Relaxed structures from a DFT study of Mn substituting for Sc at the Σ3 (112)[1-10] symmetric tilt grain boundary in L12 Al3Sc

They can include metastable forms and reference structures, such as a clean host or a free molecule. Learned potentials proposed many of the starting structures, and made any amorphous part.

A slab (Al180MnSc59, net moment 4.2 μB), relaxed in r2SCAN with the first 40 atoms held:
240
Lattice="11.5587 7.0782 0 -11.5587 7.0782 0 0 0 37.88" pbc="T T F"
Sc -2.837 4.815 17.928
Sc 2.929 4.818 17.918
Sc -2.837 11.892 17.928
Sc 2.929 11.896 17.918
Al -5.735 4.847 17.97
Al 0.047 4.75 18.023
Al 5.824 4.847 17.97
Al 0.047 11.828 18.023
Al -9.948 7.14 18.99
Al -1.516 7.138 18.99
Al 1.611 7.14 18.99
Al 10.043 7.139 18.99
Al -7.164 7.185 18.992
Al -4.304 7.18 18.992
Al 4.395 7.185 18.992
Al 7.255 7.18 18.992
Sc 0.047 2.251 20.009
Sc 0.047 9.329 20.009
Al -7.126 4.617 20.231
Al -4.346 4.615 20.234
Al 4.433 4.617 20.231
Al 7.213 4.615 20.234
Al -1.445 4.704 20.295
Al 1.534 4.707 20.292
Al -1.445 11.782 20.295
Al 1.534 11.785 20.292
Sc -2.911 2.212 20.728
Sc 2.998 2.212 20.741
Al -5.736 9.197 20.747
Al 5.823 9.198 20.747
Sc -2.911 9.29 20.728
Sc 2.998 9.29 20.741
Al -7.139 6.947 21.748
Al 4.42 6.946 21.748
Al -10.132 7.026 21.709
Al -1.352 7.026 21.714
Al 1.427 7.026 21.709
Al 10.207 7.026 21.714
Al -4.331 6.947 21.751
Al 7.228 6.947 21.751
Al -2.559 7.114 6.482
Al 9.001 7.113 6.482
Al 0.109 0.629 6.585
Al 0.109 7.707 6.585
Al -5.493 7.108 6.699
Al 6.064 7.108 6.699
Al 1.718 2.565 7.123
Al 1.717 9.644 7.123
Al -1.658 2.513 7.182
Al -7.131 9.399 7.236
Al 4.427 9.399 7.236
Al -1.657 9.592 7.182
Al -4.277 9.435 7.282
Al 7.281 9.435 7.282
Sc -0.049 4.976 7.474
Sc -0.05 12.055 7.474
Al -5.761 4.738 7.983
Al 5.798 4.739 7.983
Sc 3.022 4.819 8.019
Sc 3.022 11.898 8.019
Sc -2.984 4.816 8.106
Sc -2.984 11.895 8.106
Al -10.012 7.201 8.794
Al 1.546 7.201 8.794
Al -7.165 7.205 8.936
Al -1.416 7.204 8.917
Al 4.393 7.205 8.936
Al 10.142 7.204 8.917
Al -4.237 7.225 9.044
Al 7.322 7.225 9.044
Sc 0.057 2.498 9.682
Al 2.95 2.455 9.706
Al 2.95 9.534 9.706
Sc 0.057 9.576 9.682
Al -2.844 2.459 9.78
Sc -5.725 9.546 9.846
Al -2.844 9.538 9.78
Sc 5.834 9.546 9.846
Al -1.358 4.869 10.49
Al 1.458 4.877 10.46
Al -1.358 11.948 10.49
Al 1.458 11.955 10.46
Al -7.194 4.842 10.57
Al -4.292 4.839 10.613
Al 4.365 4.842 10.57
Al 7.267 4.839 10.613
Al 0.062 0.139 11.379
Sc -8.629 7.207 11.429
Al 0.062 7.217 11.379
Sc 2.93 7.207 11.429
Al -5.74 7.195 11.454
Sc -2.832 7.193 11.476
Al 5.819 7.195 11.454
Sc 8.727 7.193 11.476
Al 1.485 2.496 12.232
Al 1.485 9.574 12.232
Al -1.378 2.487 12.254
Al -7.184 9.548 12.297
Al -4.282 9.548 12.312
Al 4.374 9.548 12.297
Al 7.276 9.548 12.312
Al -1.378 9.565 12.254
Sc -5.737 4.84 13.09
Al -2.827 4.826 13.088
Al 2.92 4.835 13.066
Sc 5.822 4.84 13.09
Sc 0.05 4.855 13.052
Al -2.827 11.904 13.088
Sc 0.05 11.933 13.052
Al 2.92 11.913 13.066
Al -10.071 7.218 13.929
Al -7.194 7.213 13.937
Al -1.385 7.216 13.943
Al 1.487 7.218 13.929
Al 4.364 7.213 13.937
Al 10.174 7.216 13.943
Al -4.278 7.213 13.951
Al 7.28 7.213 13.951
Sc -2.842 2.479 14.847
Al 0.047 2.481 14.798
Sc 2.936 2.484 14.834
Al -5.735 9.572 14.82
Sc -2.842 9.557 14.847
Al 0.047 9.559 14.798
Sc 2.936 9.562 14.834
Al 5.824 9.572 14.82
Al -7.186 4.87 15.548
Al 1.477 4.853 15.547
Al 4.373 4.87 15.548
Al 1.477 11.931 15.547
Al -1.383 4.849 15.555
Al -4.281 4.866 15.556
Al 7.277 4.866 15.556
Al -1.383 11.928 15.555
Sc -5.735 7.219 16.415
Sc 5.824 7.219 16.415
Sc 0.046 0.117 16.476
Al -8.611 7.219 16.455
Al -2.857 7.215 16.464
Sc 0.047 7.196 16.475
Al 2.948 7.219 16.454
Al 8.702 7.215 16.465
Al -1.448 2.395 17.455
Al 1.543 2.396 17.451
Al -1.449 9.473 17.455
Al 1.544 9.474 17.451
Al -7.156 9.506 17.56
Al -4.309 9.503 17.574
Al 4.403 9.506 17.56
Al 7.25 9.504 17.574
Al -2.857 4.576 22.628
Al 2.942 4.575 22.623
Al -2.857 11.658 22.621
Al 2.945 11.653 22.623
Sc -5.738 4.563 22.66
Sc 0.044 4.615 22.655
Sc 5.817 4.564 22.654
Sc 0.048 11.694 22.65
Al -1.384 2.224 23.294
Al 1.464 2.22 23.293
Al -4.291 9.278 23.342
Al -1.381 9.299 23.28
Al 1.468 9.297 23.286
Al -7.178 9.28 23.351
Al 4.384 9.281 23.357
Al 7.269 9.282 23.355
Sc -8.629 6.974 24.238
Al -5.73 6.962 24.233
Al 0.036 6.981 24.223
Sc 2.927 6.975 24.238
Al 5.827 6.968 24.232
Al 0.037 14.065 24.221
Sc -2.844 6.968 24.267
Sc 8.715 6.976 24.265
Al -7.179 4.609 25.118
Al -4.291 4.609 25.114
Al -1.402 4.61 25.102
Al 1.489 4.612 25.108
Al 4.377 4.612 25.109
Al 7.261 4.615 25.087
Al -1.396 11.694 25.076
Al 1.492 11.691 25.099
Sc 0.038 9.327 25.84
Al -2.842 2.243 25.913
Sc 0.036 2.25 25.867
Al 2.934 2.241 25.922
Sc -5.727 9.319 25.859
Al -2.842 9.316 25.871
Al 2.932 9.32 25.922
Sc 5.835 9.321 25.886
Al -10.11 6.969 26.729
Al -7.138 6.958 26.729
Al 1.446 6.964 26.726
Al 4.418 6.965 26.731
Al -4.29 6.964 26.808
Al -1.399 6.967 26.802
Al 7.268 6.965 26.797
Al 10.161 6.968 26.792
Sc -2.843 11.651 27.503
Sc -2.843 4.586 27.578
Sc 2.948 4.624 27.627
Al 5.846 4.588 27.628
Al 0.024 11.668 27.618
Sc 2.917 11.701 27.628
Al -5.722 4.584 27.662
Al 0.035 4.585 27.652
Al -7.113 9.345 28.439
Al -4.308 9.306 28.397
Al -1.378 9.305 28.393
Al 1.421 9.344 28.436
Al -1.371 2.235 28.464
Al 1.455 2.274 28.453
Al 7.244 9.31 28.47
Al 4.413 9.353 28.456
Al -8.62 7.119 28.981
Al 2.928 7.118 28.981
Al 8.714 6.846 29.332
Sc -5.783 6.937 29.366
Al -2.843 6.925 29.432
Sc 0.098 6.935 29.36
Sc 5.778 6.944 29.369
Sc 0.094 14.021 29.366
Al 7.315 4.531 30.118
Al -1.445 11.609 30.117
Al 4.574 4.449 30.198
Al -7.07 4.475 30.2
Al -4.273 4.539 30.204
Al -1.412 4.54 30.204
Al 1.38 4.478 30.195
Al 1.293 11.528 30.192
Mn -2.842 9.372 30.54
Sc -2.84 2.109 30.92
Sc 2.997 2.098 30.924
Al 0.031 2.325 30.934
Sc 2.878 9.177 30.923
Al -5.573 9.368 30.924
Al -0.116 9.368 30.916
Al 5.84 9.402 30.94
Al -8.692 6.189 31.376
Al 2.994 6.19 31.376
